Relaxed surfaces of SeZn3S2 (I-4m2)

Miller indices refer to the conventional cell with roughly a = 3.9 Å, c = 16.4 Å. A slab's termination, or an adsorbate's site, needn't be the most stable one. Unless it was free, the lattice is the bulk crystal's, which may come from another functional.

A (116) slab (12 S, 6 Se and 18 Zn atoms), relaxed in r2SCAN:
36
Lattice="5.4831 0 0 0 11.626 0 0 0 23.7653" pbc="T T F"
Se 2.777 1.991 6.785
S 2.746 9.607 6.908
S 2.726 5.801 7.008
Zn 1.756 11.572 7.42
Zn 1.606 3.913 7.542
Zn 1.669 7.723 7.527
Zn 4.062 9.604 8.811
Zn 3.988 2.007 8.895
Zn 4.028 5.786 8.919
Se 5.405 0.009 8.952
S 5.403 7.692 8.995
S 5.393 3.883 9.065
S 2.671 1.956 10.885
S 2.673 5.759 10.881
Zn 1.303 7.668 10.912
Se 2.68 9.682 10.861
Zn 1.283 0.058 10.988
Zn 1.293 3.857 10.986
Zn 4.035 1.928 12.779
Zn 4.024 5.728 12.777
S 5.414 0.027 12.884
S 5.412 3.83 12.88
Se 5.421 7.729 12.904
Zn 4.044 9.744 12.853
S 2.652 1.902 14.7
Zn 1.286 -0.001 14.846
Se 2.663 5.776 14.813
S 2.662 9.719 14.771
Zn 1.247 3.779 14.871
Zn 1.32 7.808 14.955
Zn 4.348 1.872 16.223
Zn 4.41 9.689 16.239
Zn 4.498 5.839 16.346
S 5.468 11.61 16.757
S 0.004 7.805 16.858
Se 0.035 3.794 16.981

A (100) slab (12 S, 6 Se and 18 Zn atoms), relaxed in r2SCAN:
36
Lattice="3.8772 0 0 0 16.4338 0 0 0 23.6329" pbc="T T F"
Se 0 0.001 6.741
S 0 5.355 6.879
S 0 11.054 6.878
Zn 1.939 6.417 7.356
Zn 1.939 12.071 7.447
Zn 1.939 1.135 7.484
Zn 0 9.762 8.795
Zn 0 15.105 8.773
Zn 0 4.154 8.858
Se 1.939 8.281 8.861
S 1.939 2.836 8.998
S 1.939 13.783 8.954
Se 0 0.059 10.834
S 0 5.497 10.814
S 0 11.08 10.781
Zn 1.939 6.83 10.852
Zn 1.939 12.421 10.881
Zn 1.939 1.528 10.955
Zn 0 9.745 12.678
Zn 0 4.204 12.752
Se 1.939 8.276 12.799
S 1.939 13.714 12.819
Zn 0 15.047 12.781
S 1.939 2.864 12.852
S 0 11.053 14.635
S 0 5.566 14.679
Se 0 0.064 14.772
Zn 1.939 1.545 14.838
Zn 1.939 12.371 14.775
Zn 1.939 6.888 14.86
Zn 0 9.352 16.148
Zn 0 3.854 16.186
Zn 0 14.633 16.277
S 1.939 2.837 16.755
S 1.939 13.572 16.754
Se 1.939 8.218 16.892
